Relaxed crystal structures

Hg2CdTe2Se (Cmc21), relaxed in r2SCAN+rVV10:
{"group": "Cmc2_1", "cell": {"a": 13.534, "b": 7.8, "c": 7.412}, "sites": [["Hg", "8b", 0.162, 0.1741, 0], ["Cd", "4a", 0, 0.3512, 0.4734], ["Te", "8b", 0.1625, 0.1696, 0.6183], ["Se", "4a", 0, 0.3384, 0.1166]]}

Hg2CdTe2Se (Imm2), relaxed in r2SCAN+rVV10:
{"group": "Imm2", "cell": {"a": 4.525, "b": 13.557, "c": 6.378}, "sites": [["Cd", "2a", 0, 0, 0], ["Hg", "4d", 0, 0.3399, 0.0333], ["Se", "2b", 0, 0.5, 0.2786], ["Te", "4d", 0, 0.1644, 0.2718]]}

Ga3AsTeSe2 (Cm), relaxed in r2SCAN+rVV10:
{"group": "Cm", "cell": {"a": 13.237, "b": 3.976, "c": 6.844, "beta": 98.49}, "sites": [["Ga", "2a", 0, 0, 0], ["Ga", "2a", 0.2351, 0, 0.7787], ["Ga", "2a", 0.4878, 0, 0.5057], ["As", "2a", 0.4241, 0, 0.8233], ["Te", "2a", 0.6863, 0, 0.53], ["Se", "2a", 0.1786, 0, 0.0853], ["Se", "2a", 0.9208, 0, 0.3093]]}

Ga3AsTeSe2 (Cm), relaxed in r2SCAN+rVV10:
{"group": "Cm", "cell": {"a": 13.283, "b": 3.923, "c": 6.886, "beta": 99.97}, "sites": [["Ga", "2a", 0, 0, 0], ["Ga", "2a", 0.2397, 0, 0.7556], ["Ga", "2a", 0.5018, 0, 0.509], ["As", "2a", 0.4283, 0, 0.8113], ["Se", "2a", 0.6867, 0, 0.5396], ["Te", "2a", 0.1934, 0, 0.0952], ["Se", "2a", 0.9299, 0, 0.3151]]}

Ga3AsTeSe2 (Cm), relaxed in r2SCAN+rVV10:
{"group": "Cm", "cell": {"a": 7.891, "b": 8.063, "c": 6.799, "beta": 124.99}, "sites": [["Ga", "2a", 0, 0, 0], ["Ga", "4b", 0.0208, 0.2299, 0.492], ["As", "2a", 0.848, 0, 0.2216], ["Te", "2a", 0.4036, 0, 0.2228], ["Se", "4b", 0.4041, 0.2428, 0.7599]]}
